Relaxed structures: Pmn21 Ag3PS4(010) on F-43m AlP(111)A

2 cells of Ag3PS4(010) on 8 of AlP(111)A, with [100] along [10-1]; the film is strained by +3.1% and +2.2% in the plane and −3.0% along its normal. The learned potential PET-MAD placed the film on the substrate, for up to three pairs of terminations. DFT then relaxed up to 6 Å on each side of the interface, with the rest of the substrate held and the rest of the film rigid, and the same atoms of each slab alone.

The interface (48 Ag, 56 Al, 72 P and 64 S atoms), relaxed in r2SCAN+rVV10:
240
Lattice="7.7267 0 0 0 13.383 0 0 0 60.48" pbc="T T F"
Al 1.931 1.122 6.832
Al 5.794 7.813 6.832
P 1.929 5.578 7.56
P 5.793 12.269 7.56
P 0.09 2.179 7.726
P 3.769 2.178 7.731
P 5.795 5.691 7.727
P 3.953 8.87 7.726
P 7.633 8.87 7.731
P 1.931 12.383 7.727
Al 5.792 3.353 8.25
Al 1.929 10.045 8.25
Al 1.93 3.514 8.606
Al 0.144 6.611 8.606
Al 3.718 6.611 8.604
Al 5.793 10.206 8.606
Al 4.007 13.302 8.606
Al 7.582 13.302 8.604
P 5.795 3.346 10.719
P 1.932 10.038 10.719
P 1.932 3.352 10.945
P 0.006 6.688 10.945
P 3.858 6.688 10.944
P 5.796 10.043 10.945
P 3.869 13.38 10.945
P 7.722 13.38 10.944
Al 1.932 1.115 11.668
Al 5.795 1.115 11.668
Al 0 4.461 11.668
Al 3.863 4.461 11.668
Al 1.932 7.807 11.668
Al 5.795 7.807 11.668
Al 0 11.152 11.668
Al 3.863 11.152 11.668
P 1.932 1.115 14.034
P 5.795 1.115 14.034
P 0 4.461 14.034
P 3.863 4.461 14.034
P 1.932 7.807 14.034
P 5.795 7.807 14.034
P 0 11.152 14.034
P 3.863 11.152 14.034
Al 0 2.231 14.823
Al 3.863 2.231 14.823
Al 1.932 5.576 14.823
Al 5.795 5.576 14.823
Al 0 8.922 14.823
Al 3.863 8.922 14.823
Al 1.932 12.268 14.823
Al 5.795 12.268 14.823
P 0 2.231 17.189
P 3.863 2.231 17.189
P 1.932 5.576 17.189
P 5.795 5.576 17.189
P 0 8.922 17.189
P 3.863 8.922 17.189
P 1.932 12.268 17.189
P 5.795 12.268 17.189
Al 0 0 17.977
Al 3.863 0 17.977
Al 1.932 3.346 17.977
Al 5.795 3.346 17.977
Al 0 6.691 17.977
Al 3.863 6.691 17.977
Al 1.932 10.037 17.977
Al 5.795 10.037 17.977
P 0 0 20.343
P 3.863 0 20.343
P 1.932 3.346 20.343
P 5.795 3.346 20.343
P 0 6.691 20.343
P 3.863 6.691 20.343
P 1.932 10.037 20.343
P 5.795 10.037 20.343
Al 1.932 1.115 21.132
Al 5.795 1.115 21.132
Al 0 4.461 21.132
Al 3.863 4.461 21.132
Al 1.932 7.807 21.132
Al 5.795 7.807 21.132
Al 0 11.152 21.132
Al 3.863 11.152 21.132
P 1.909 1.115 23.503
P 5.817 1.099 23.497
P 3.857 4.465 23.504
P 7.707 4.474 23.506
P 1.919 7.801 23.486
P 5.804 7.825 23.486
P 0.006 11.178 23.527
P 3.852 11.181 23.491
Al 3.87 2.207 24.207
Al 3.853 8.937 24.225
Al 7.719 2.248 24.329
Al 1.924 5.578 24.308
Al 5.773 5.61 24.288
Al 0.006 8.944 24.277
Al 1.937 12.288 24.363
Al 5.783 12.263 24.35
P 3.889 8.802 26.518
P 3.869 2.179 26.563
P 0.009 2.232 26.686
P 1.981 5.548 26.666
P 5.708 5.559 26.695
P 0.002 8.909 26.685
P 5.832 12.208 26.708
P 2.054 12.201 26.768
Al 0.005 6.584 26.95
Al 1.936 3.327 27.233
Al 5.803 3.31 27.229
Al 2.076 9.942 27.242
Al 5.675 9.988 27.251
Al 3.969 13.351 27.337
Ag 0.068 13.35 27.43
Ag 3.785 6.723 27.755
Ag 6.054 6.157 29.24
Ag 1.874 12.579 29.527
S 2.151 3.377 29.573
S 5.638 3.361 29.577
S 2.091 9.931 29.595
S 5.556 10.049 29.596
S 4.087 0.411 29.853
P 3.88 2.466 30.236
S 3.775 7.103 30.311
Ag 0.114 1.993 30.399
P 3.87 9.127 30.389
S 0.246 6.398 30.714
Ag 7.601 8.874 30.675
S 7.461 12.93 30.715
S 3.854 2.896 32.224
Ag 3.815 12.478 32.196
S 3.863 9.883 32.287
Ag 3.834 5.492 32.445
S 7.678 3.592 32.566
P 7.703 5.636 32.617
P 7.688 12.296 32.656
S 0.005 10.259 32.843
Ag 5.903 2.03 33.447
Ag 1.756 2.053 33.398
Ag 1.976 8.7 33.378
Ag 5.773 8.703 33.4
S 1.67 6.289 33.63
S 5.996 6.272 33.641
S 1.67 12.98 33.63
S 5.996 12.963 33.641
S 2.13 2.922 35.78
S 5.536 2.936 35.791
S 2.13 9.613 35.78
S 5.536 9.628 35.791
Ag 1.755 5.371 36.034
Ag 1.755 12.062 36.034
Ag 5.88 5.431 36.07
Ag 5.88 12.122 36.07
S 3.798 0.21 36.719
S 3.798 6.902 36.719
P 3.833 2.259 36.757
P 3.833 8.95 36.757
Ag 7.726 2.37 37.101
Ag 7.726 9.062 37.101
S 7.707 6.452 37.431
S 7.707 13.144 37.431
S 3.845 3.109 38.632
S 3.845 9.801 38.632
Ag 3.856 5.715 38.974
Ag 3.856 12.406 38.974
P 7.696 5.608 39.308
P 7.696 12.299 39.308
S 7.668 3.56 39.354
S 7.668 10.252 39.354
Ag 5.62 2.028 40.022
Ag 2.019 2.085 39.992
Ag 5.62 8.72 40.022
Ag 2.019 8.776 39.992
S 1.67 6.289 40.275
S 5.996 6.272 40.287
S 1.67 12.98 40.275
S 5.996 12.963 40.287
S 2.13 2.922 42.426
S 5.536 2.936 42.437
S 2.13 9.613 42.426
S 5.536 9.628 42.437
Ag 1.755 5.371 42.68
Ag 5.88 5.431 42.715
Ag 1.755 12.062 42.68
Ag 5.88 12.122 42.715
S 3.798 0.21 43.364
P 3.833 2.259 43.403
S 3.798 6.902 43.364
P 3.833 8.95 43.403
Ag 7.726 2.37 43.747
Ag 7.726 9.062 43.747
S 7.707 6.452 44.077
S 7.707 13.144 44.077
S 3.845 3.109 45.278
S 3.845 9.801 45.278
Ag 3.856 5.715 45.619
Ag 3.856 12.406 45.619
S 7.668 3.56 45.999
P 7.696 5.608 45.954
S 7.668 10.252 45.999
P 7.696 12.299 45.954
Ag 2.019 2.085 46.638
Ag 2.019 8.776 46.638
Ag 5.62 2.028 46.668
Ag 5.62 8.72 46.668
S 1.67 6.289 46.921
S 5.996 6.272 46.932
S 1.67 12.98 46.921
S 5.996 12.963 46.932
S 2.13 2.922 49.072
S 5.536 2.936 49.083
S 2.13 9.613 49.072
S 5.536 9.628 49.083
Ag 1.801 5.386 49.339
Ag 1.801 12.078 49.339
Ag 5.848 5.404 49.38
Ag 5.848 12.096 49.38
S 3.825 0.213 50.001
P 3.833 2.264 50.045
S 3.825 6.905 50.001
P 3.833 8.956 50.045
Ag 7.699 2.276 50.471
Ag 7.699 8.967 50.471
S 7.706 6.358 50.749
S 7.706 13.05 50.749
S 3.831 3.104 51.936
S 3.831 9.795 51.936
Ag 3.853 5.797 52.319
Ag 3.853 12.488 52.319
P 7.705 5.575 52.684
P 7.705 12.266 52.684
Ag 1.901 1.791 52.799
Ag 5.761 1.789 52.797
S 7.696 3.514 52.761
Ag 1.901 8.483 52.799
Ag 5.761 8.481 52.797
S 7.696 10.206 52.761
S 1.661 6.215 53.676
S 6.028 6.22 53.685
S 1.661 12.907 53.676
S 6.028 12.912 53.685

The strained slab of Pmn21 Ag3PS4(010) alone (48 Ag, 16 P and 64 S atoms), relaxed in r2SCAN+rVV10:
128
Lattice="7.7267 0 0 0 13.383 0 0 0 38.4" pbc="T T F"
S 2.105 2.918 6.946
S 5.482 2.861 6.886
S 2.129 9.551 6.918
S 5.504 9.608 6.898
S 3.774 0.194 7.841
Ag 5.798 5.099 7.774
Ag 1.972 5.218 7.775
S 3.891 6.884 7.84
Ag 1.881 11.818 7.77
Ag 5.699 11.882 7.772
P 3.798 2.261 7.912
P 3.832 8.95 7.906
Ag 7.64 2.405 8.246
Ag 7.655 9.116 8.238
S 7.691 6.463 8.627
S 7.677 13.149 8.627
S 3.848 3.049 9.845
S 3.842 9.742 9.839
Ag 3.839 5.648 10.125
Ag 3.825 12.339 10.124
P 7.694 5.626 10.519
P 7.691 12.316 10.521
S 7.702 3.576 10.558
S 7.697 10.266 10.561
Ag 1.998 2.064 11.202
Ag 5.684 2.052 11.224
Ag 5.675 8.745 11.225
Ag 1.998 8.754 11.2
S 1.667 6.298 11.486
S 5.992 6.281 11.497
S 1.667 12.989 11.486
S 5.992 12.972 11.497
S 2.127 2.931 13.636
S 5.533 2.945 13.648
S 2.127 9.622 13.636
S 5.533 9.637 13.648
Ag 1.752 5.38 13.891
Ag 5.876 5.44 13.926
Ag 1.752 12.071 13.891
Ag 5.876 12.131 13.926
S 3.795 0.219 14.575
P 3.83 2.268 14.613
S 3.795 6.91 14.575
P 3.83 8.96 14.613
Ag 7.723 2.38 14.958
Ag 7.723 9.071 14.958
S 7.703 6.461 15.287
S 7.703 13.153 15.287
S 3.842 3.118 16.489
S 3.842 9.81 16.489
Ag 3.853 5.724 16.83
Ag 3.853 12.415 16.83
S 7.665 3.569 17.21
P 7.693 5.617 17.164
S 7.665 10.261 17.21
P 7.693 12.308 17.164
Ag 2.016 2.094 17.849
Ag 2.016 8.785 17.849
Ag 5.616 2.037 17.879
Ag 5.616 8.729 17.879
S 1.667 6.298 18.132
S 5.992 6.281 18.143
S 1.667 12.989 18.132
S 5.992 12.972 18.143
S 2.127 2.931 20.282
S 5.533 2.945 20.293
S 2.127 9.622 20.282
S 5.533 9.637 20.293
Ag 1.752 5.38 20.537
Ag 1.752 12.071 20.537
Ag 5.876 5.44 20.572
Ag 5.876 12.131 20.572
S 3.795 0.219 21.221
S 3.795 6.91 21.221
P 3.83 2.268 21.259
P 3.83 8.96 21.259
Ag 7.723 2.38 21.603
Ag 7.723 9.071 21.603
S 7.703 6.461 21.933
S 7.703 13.153 21.933
S 3.842 3.118 23.135
S 3.842 9.81 23.135
Ag 3.853 5.724 23.476
Ag 3.853 12.415 23.476
P 7.693 5.617 23.81
P 7.693 12.308 23.81
S 7.665 3.569 23.856
S 7.665 10.261 23.856
Ag 5.616 2.037 24.524
Ag 2.016 2.094 24.494
Ag 5.616 8.729 24.524
Ag 2.016 8.785 24.494
S 1.667 6.298 24.777
S 5.992 6.281 24.789
S 1.667 12.989 24.777
S 5.992 12.972 24.789
S 2.127 2.931 26.928
S 5.533 2.945 26.939
S 2.127 9.622 26.928
S 5.533 9.637 26.939
Ag 1.797 5.395 27.196
Ag 5.844 5.413 27.236
Ag 1.797 12.087 27.196
Ag 5.844 12.105 27.236
S 3.822 0.222 27.857
P 3.829 2.273 27.901
S 3.822 6.914 27.857
P 3.829 8.965 27.901
Ag 7.695 2.284 28.328
Ag 7.695 8.976 28.328
S 7.702 6.367 28.606
S 7.702 13.059 28.606
S 3.827 3.113 29.792
S 3.827 9.804 29.792
Ag 3.85 5.806 30.175
Ag 3.85 12.497 30.175
P 7.702 5.584 30.54
P 7.702 12.275 30.54
S 7.693 3.524 30.618
S 7.693 10.215 30.618
Ag 1.898 1.8 30.655
Ag 5.757 1.798 30.654
Ag 1.898 8.492 30.655
Ag 5.757 8.49 30.654
S 1.658 6.224 31.533
S 6.024 6.229 31.542
S 1.658 12.916 31.533
S 6.024 12.921 31.542

The interface (48 Ag, 56 Al, 72 P and 64 S atoms), relaxed in r2SCAN+rVV10:
240
Lattice="7.7267 0 0 0 13.383 0 0 0 60.48" pbc="T T F"
P 3.901 2.259 6.788
P 7.685 2.257 6.787
P 5.793 5.533 6.786
P 3.822 8.949 6.787
P 0.037 8.951 6.788
P 1.93 12.225 6.786
Al 5.794 3.351 7.747
Al 1.931 10.042 7.747
Al 0.399 0.234 7.78
Al 3.464 0.234 7.78
Al 1.93 2.893 7.78
Al 4.262 6.926 7.78
Al 7.328 6.926 7.78
Al 5.794 9.584 7.78
P 5.795 3.35 10.125
P 1.931 3.374 10.098
P 0.021 6.683 10.1
P 3.843 6.683 10.097
P 1.932 10.041 10.125
P 5.795 10.065 10.098
P 3.884 13.375 10.1
P 7.707 13.375 10.097
Al 1.932 1.119 10.893
Al 5.796 1.139 10.886
Al 3.88 4.456 10.887
Al 7.71 4.455 10.887
Al 1.932 7.83 10.886
Al 5.795 7.811 10.893
Al 0.017 11.147 10.887
Al 3.846 11.146 10.887
P 1.932 1.115 13.259
P 5.795 1.115 13.259
P 0 4.461 13.259
P 3.863 4.461 13.259
P 1.932 7.807 13.259
P 5.795 7.807 13.259
P 0 11.152 13.259
P 3.863 11.152 13.259
Al 0 2.231 14.048
Al 3.863 2.231 14.048
Al 1.932 5.576 14.048
Al 5.795 5.576 14.048
Al 0 8.922 14.048
Al 3.863 8.922 14.048
Al 1.932 12.268 14.048
Al 5.795 12.268 14.048
P 0 2.231 16.414
P 3.863 2.231 16.414
P 1.932 5.576 16.414
P 5.795 5.576 16.414
P 0 8.922 16.414
P 3.863 8.922 16.414
P 1.932 12.268 16.414
P 5.795 12.268 16.414
Al 0 0 17.203
Al 3.863 0 17.203
Al 1.932 3.346 17.203
Al 5.795 3.346 17.203
Al 0 6.691 17.203
Al 3.863 6.691 17.203
Al 1.932 10.037 17.203
Al 5.795 10.037 17.203
P 0 0 19.568
P 3.863 0 19.568
P 1.932 3.346 19.568
P 5.795 3.346 19.568
P 0 6.691 19.568
P 3.863 6.691 19.568
P 1.932 10.037 19.568
P 5.795 10.037 19.568
Al 1.932 1.115 20.357
Al 5.795 1.115 20.357
Al 0 4.461 20.357
Al 3.863 4.461 20.357
Al 1.932 7.807 20.357
Al 5.795 7.807 20.357
Al 0 11.152 20.357
Al 3.863 11.152 20.357
P 1.917 1.114 22.73
P 5.809 1.113 22.732
P 0 4.429 22.734
P 3.861 4.496 22.699
P 1.918 7.824 22.734
P 5.812 7.822 22.734
P 3.864 11.147 22.741
P 0 11.169 22.706
Al 3.862 2.256 23.423
Al 1.915 5.585 23.494
Al 5.809 5.582 23.493
Al 3.866 8.91 23.528
Al 0.002 8.969 23.544
Al 1.925 12.265 23.525
Al 5.802 12.263 23.528
Al 0 2.211 23.597
P 3.862 2.246 25.75
P 1.878 5.6 25.852
P 5.851 5.593 25.851
P 3.87 8.829 25.917
P 0.006 9.013 25.931
P 1.945 12.285 25.886
P 5.784 12.284 25.891
P 0.002 2.173 26.054
Al 1.99 3.375 26.548
Al 5.737 3.369 26.546
Al 2.018 10.07 26.637
Al 5.724 10.069 26.644
Al 3.863 0.081 26.728
Al 3.869 6.549 26.697
Al 7.722 6.795 26.786
Al 0.002 13.272 26.866
Ag 2.495 0.384 28.887
Ag 5.236 0.401 28.885
S 5.626 3.371 28.89
S 2.099 3.462 28.897
Ag 6.318 7.187 28.934
Ag 1.306 7.017 28.994
P 3.799 7.062 29.002
S 2.103 10.245 28.985
S 5.677 10.203 28.999
P 0.009 0.403 29.277
P 3.872 3.743 29.907
P 3.889 10.553 30.1
Ag 0.068 9.305 30.194
Ag 0.028 2.704 30.359
S 3.951 5.66 30.599
S 3.9 12.41 30.795
S 7.703 5.595 30.92
S 0 12.329 30.884
S 3.872 2.585 31.641
S 3.881 9.291 31.759
S 7.724 8.633 32.609
P 7.722 6.536 32.663
P 7.723 13.352 32.747
S 7.724 2.012 32.782
Ag 3.852 6.938 32.911
Ag 3.854 0.329 33.05
Ag 2.221 3.447 33.376
Ag 5.499 3.456 33.404
Ag 2.098 10.101 33.376
Ag 5.63 10.114 33.409
S 1.697 5.941 33.727
S 6.022 5.958 33.739
S 1.697 12.633 33.727
S 6.022 12.65 33.739
S 2.157 2.616 35.878
S 5.562 2.602 35.889
S 2.157 9.308 35.878
S 5.562 9.293 35.889
Ag 1.782 0.167 36.132
Ag 1.782 6.859 36.132
Ag 5.906 0.108 36.167
Ag 5.906 6.799 36.167
S 3.824 5.328 36.817
S 3.824 12.02 36.817
P 3.86 3.279 36.855
P 3.86 9.971 36.855
Ag 0.026 3.168 37.199
Ag 0.026 9.859 37.199
S 0.006 5.778 37.529
S 0.006 12.469 37.529
S 3.872 2.429 38.73
S 3.872 9.12 38.73
Ag 3.883 6.515 39.071
Ag 3.883 13.206 39.071
P 7.723 6.622 39.406
P 7.723 13.314 39.406
S 7.695 1.978 39.452
S 7.695 8.67 39.452
Ag 2.045 3.453 40.09
Ag 5.646 3.51 40.12
Ag 2.045 10.145 40.09
Ag 5.646 10.201 40.12
S 1.697 5.941 40.373
S 6.022 5.958 40.384
S 1.697 12.633 40.373
S 6.022 12.65 40.384
S 2.157 2.616 42.524
S 5.562 2.602 42.535
S 2.157 9.308 42.524
S 5.562 9.293 42.535
Ag 5.906 0.108 42.813
Ag 1.782 0.167 42.778
Ag 5.906 6.799 42.813
Ag 1.782 6.859 42.778
P 3.86 3.279 43.501
S 3.824 5.328 43.462
P 3.86 9.971 43.501
S 3.824 12.02 43.462
Ag 0.026 3.168 43.845
Ag 0.026 9.859 43.845
S 0.006 5.778 44.175
S 0.006 12.469 44.175
S 3.872 2.429 45.376
S 3.872 9.12 45.376
Ag 3.883 6.515 45.717
Ag 3.883 13.206 45.717
S 7.695 1.978 46.097
P 7.723 6.622 46.051
S 7.695 8.67 46.097
P 7.723 13.314 46.051
Ag 2.045 3.453 46.736
Ag 2.045 10.145 46.736
Ag 5.646 3.51 46.766
Ag 5.646 10.201 46.766
S 1.697 5.941 47.019
S 6.022 5.958 47.03
S 1.697 12.633 47.019
S 6.022 12.65 47.03
S 2.157 2.616 49.17
S 5.562 2.602 49.181
S 2.157 9.308 49.17
S 5.562 9.293 49.181
Ag 1.827 0.152 49.437
Ag 1.827 6.843 49.437
Ag 5.874 0.134 49.477
Ag 5.874 6.825 49.477
P 3.859 3.274 50.143
S 3.851 5.325 50.098
P 3.859 9.965 50.143
S 3.851 12.016 50.098
Ag 7.725 3.263 50.569
Ag 7.725 9.954 50.569
S 0.005 5.871 50.847
S 0.005 12.563 50.847
S 3.857 2.434 52.033
S 3.857 9.126 52.033
Ag 3.88 6.433 52.417
Ag 3.88 13.124 52.417
P 0.004 6.655 52.781
P 0.004 13.346 52.781
S 7.723 2.024 52.859
Ag 1.927 3.747 52.897
Ag 5.787 3.749 52.895
S 7.723 8.715 52.859
Ag 1.927 10.438 52.897
Ag 5.787 10.44 52.895
S 1.688 6.015 53.774
S 6.054 6.009 53.783
S 1.688 12.706 53.774
S 6.054 12.701 53.783
